Relaxed structures from a DFT study of TaF3 adsorbed on Al-terminated Al3Ta(110)

They can include metastable forms and reference structures, such as a clean host or a free molecule. Learned potentials proposed many of the starting structures, and made any amorphous part.

A slab (Al66F3Ta19), relaxed in rev-vdW-DF2 with the first 48 atoms held:
88
Lattice="10.8783 0 0 -2.7196 12.8247 0 0 0 22.5" pbc="T T F"
Al 1.36 2.138 6
Al 4.079 2.138 6
Al 6.799 2.138 6
Al 9.518 2.138 6
Al -1.36 6.412 6
Al 1.36 6.412 6
Al 4.079 6.412 6
Al 6.799 6.412 6
Al -1.36 10.687 6
Al 1.36 10.687 6
Al 4.079 10.687 6
Al 6.799 10.687 6
Al 0 0 7.36
Ta 2.72 0 7.36
Al 5.439 0 7.36
Ta 8.159 0 7.36
Ta 0 4.275 7.36
Al 2.72 4.275 7.36
Ta 5.439 4.275 7.36
Al 8.159 4.275 7.36
Al 0 8.55 7.36
Ta 2.72 8.55 7.36
Al 5.439 8.55 7.36
Ta 8.159 8.55 7.36
Al 1.36 2.138 8.72
Al 4.079 2.138 8.72
Al 6.799 2.138 8.72
Al 9.518 2.138 8.72
Al -1.36 6.412 8.72
Al 1.36 6.412 8.72
Al 4.079 6.412 8.72
Al 6.799 6.412 8.72
Al -1.36 10.687 8.72
Al 1.36 10.687 8.72
Al 4.079 10.687 8.72
Al 6.799 10.687 8.72
Ta 0 0 10.079
Al 2.72 0 10.079
Ta 5.439 0 10.079
Al 8.159 0 10.079
Al 0 4.275 10.079
Ta 2.72 4.275 10.079
Al 5.439 4.275 10.079
Ta 8.159 4.275 10.079
Ta 0 8.55 10.079
Al 2.72 8.55 10.079
Ta 5.439 8.55 10.079
Al 8.159 8.55 10.079
Al 1.361 2.131 11.416
Al 4.083 2.138 11.414
Al 6.803 2.141 11.416
Al 9.523 2.135 11.422
Al 1.357 6.402 11.408
Al 4.079 6.405 11.396
Al 6.795 6.412 11.416
Al -1.354 10.692 11.396
Al 1.36 10.687 11.39
Al 4.079 10.695 11.398
Al 6.794 10.694 11.437
Al -1.359 6.41 11.475
Ta 0.013 4.272 12.779
Ta 5.448 4.296 12.798
Ta 2.715 8.545 12.775
Ta 8.146 8.582 12.774
Ta 0.011 12.809 12.789
Ta 5.441 12.816 12.808
Al 5.42 8.555 12.934
Al 5.445 0.019 12.994
Al 2.725 4.25 12.991
Al 8.177 4.277 13.011
Al 0.003 8.512 12.981
Al 8.161 12.788 13.057
Al 4.051 6.4 14.021
Al 1.409 10.694 14.006
Al 4.057 10.696 14.023
Al 1.365 2.131 14.055
Al 4.087 2.136 14.057
Al 6.805 2.136 14.06
Al 9.536 2.134 14.064
Al 1.379 6.386 14.054
Al 6.781 6.37 14.129
Al -1.266 10.724 14.075
Al 6.747 10.696 14.202
Al -1.293 6.289 14.31
Ta 8.296 8.452 15.332
F -1.248 9.897 15.846
F 6.741 7.28 15.888
F 6.937 10.086 15.947

A slab (Al66F3Ta19), relaxed in rev-vdW-DF2 with the first 48 atoms held:
88
Lattice="10.8783 0 0 -2.7196 12.8247 0 0 0 22.5" pbc="T T F"
Al 1.36 2.138 6
Al 4.079 2.138 6
Al 6.799 2.138 6
Al 9.518 2.138 6
Al -1.36 6.412 6
Al 1.36 6.412 6
Al 4.079 6.412 6
Al 6.799 6.412 6
Al -1.36 10.687 6
Al 1.36 10.687 6
Al 4.079 10.687 6
Al 6.799 10.687 6
Al 0 0 7.36
Ta 2.72 0 7.36
Al 5.439 0 7.36
Ta 8.159 0 7.36
Ta 0 4.275 7.36
Al 2.72 4.275 7.36
Ta 5.439 4.275 7.36
Al 8.159 4.275 7.36
Al 0 8.55 7.36
Ta 2.72 8.55 7.36
Al 5.439 8.55 7.36
Ta 8.159 8.55 7.36
Al 1.36 2.138 8.72
Al 4.079 2.138 8.72
Al 6.799 2.138 8.72
Al 9.518 2.138 8.72
Al -1.36 6.412 8.72
Al 1.36 6.412 8.72
Al 4.079 6.412 8.72
Al 6.799 6.412 8.72
Al -1.36 10.687 8.72
Al 1.36 10.687 8.72
Al 4.079 10.687 8.72
Al 6.799 10.687 8.72
Ta 0 0 10.079
Al 2.72 0 10.079
Ta 5.439 0 10.079
Al 8.159 0 10.079
Al 0 4.275 10.079
Ta 2.72 4.275 10.079
Al 5.439 4.275 10.079
Ta 8.159 4.275 10.079
Ta 0 8.55 10.079
Al 2.72 8.55 10.079
Ta 5.439 8.55 10.079
Al 8.159 8.55 10.079
Al 1.358 2.14 11.418
Al 4.077 2.132 11.415
Al 6.799 2.136 11.41
Al 9.519 2.142 11.414
Al -1.358 6.409 11.401
Al 1.362 6.408 11.44
Al 4.08 6.409 11.422
Al 6.8 6.41 11.404
Al -1.358 10.69 11.402
Al 1.362 10.692 11.438
Al 4.08 10.691 11.422
Al 6.8 10.69 11.403
Ta 8.162 0.007 12.774
Ta 0.001 4.301 12.807
Ta 5.439 4.264 12.776
Ta 2.747 8.55 12.765
Ta 8.15 8.551 12.781
Ta -0.001 12.803 12.81
Al 0 8.55 12.939
Al 10.874 0.014 13.003
Al 2.714 4.276 13.008
Al 8.155 4.267 13
Al 5.452 8.549 12.984
Al 2.714 12.817 13.006
Al 6.804 2.133 14.049
Al 6.8 6.403 14.048
Al 9.48 6.41 14.028
Al -1.398 10.692 14.028
Al 6.8 10.697 14.047
Al 1.363 2.135 14.064
Al 4.08 2.133 14.058
Al 9.527 2.148 14.053
Al 4.099 6.314 14.094
Al 4.101 10.783 14.091
Al 1.333 6.416 14.2
Al 1.333 10.682 14.201
Ta 2.936 8.547 15.412
F 1.364 7.243 15.929
F 1.371 9.86 15.931
F 4.605 8.549 16.303

A slab (Al66F3Ta19), relaxed in rev-vdW-DF2 with the first 48 atoms held:
88
Lattice="10.8783 0 0 -2.7196 12.8247 0 0 0 22.5" pbc="T T F"
Al 1.36 2.138 6
Al 4.079 2.138 6
Al 6.799 2.138 6
Al 9.518 2.138 6
Al -1.36 6.412 6
Al 1.36 6.412 6
Al 4.079 6.412 6
Al 6.799 6.412 6
Al -1.36 10.687 6
Al 1.36 10.687 6
Al 4.079 10.687 6
Al 6.799 10.687 6
Al 0 0 7.36
Ta 2.72 0 7.36
Al 5.439 0 7.36
Ta 8.159 0 7.36
Ta 0 4.275 7.36
Al 2.72 4.275 7.36
Ta 5.439 4.275 7.36
Al 8.159 4.275 7.36
Al 0 8.55 7.36
Ta 2.72 8.55 7.36
Al 5.439 8.55 7.36
Ta 8.159 8.55 7.36
Al 1.36 2.138 8.72
Al 4.079 2.138 8.72
Al 6.799 2.138 8.72
Al 9.518 2.138 8.72
Al -1.36 6.412 8.72
Al 1.36 6.412 8.72
Al 4.079 6.412 8.72
Al 6.799 6.412 8.72
Al -1.36 10.687 8.72
Al 1.36 10.687 8.72
Al 4.079 10.687 8.72
Al 6.799 10.687 8.72
Ta 0 0 10.079
Al 2.72 0 10.079
Ta 5.439 0 10.079
Al 8.159 0 10.079
Al 0 4.275 10.079
Ta 2.72 4.275 10.079
Al 5.439 4.275 10.079
Ta 8.159 4.275 10.079
Ta 0 8.55 10.079
Al 2.72 8.55 10.079
Ta 5.439 8.55 10.079
Al 8.159 8.55 10.079
Al 1.362 2.142 11.438
Al 4.08 2.141 11.424
Al 6.8 2.14 11.403
Al 9.521 2.14 11.402
Al -1.361 6.415 11.418
Al 1.358 6.408 11.415
Al 4.08 6.412 11.41
Al 6.8 6.417 11.414
Al -1.358 10.683 11.44
Al 1.36 10.684 11.42
Al 4.08 10.685 11.404
Al 6.801 10.684 11.401
Ta 2.747 -0.001 12.766
Ta 8.151 0.001 12.781
Ta -0.001 4.253 12.81
Ta 5.443 4.282 12.774
Ta 2.72 8.539 12.777
Ta 8.16 8.576 12.807
Al 0.001 0.001 12.939
Al 5.452 0.001 12.984
Al 2.716 4.268 13.004
Al 8.155 4.289 13.002
Al 5.436 8.542 13
Al -0.005 8.55 13.009
Al 6.8 2.148 14.048
Al 9.48 2.143 14.027
Al 4.086 6.408 14.049
Al 4.082 10.679 14.047
Al 6.761 10.684 14.029
Al 4.101 2.233 14.096
Al -1.355 6.41 14.064
Al 1.361 6.408 14.058
Al 6.808 6.424 14.053
Al 1.38 10.591 14.087
Al 1.335 2.134 14.2
Al -1.385 10.691 14.202
Ta 2.934 0.001 15.412
F 1.366 1.309 15.931
F -1.355 11.516 15.932
F 1.884 12.804 16.3
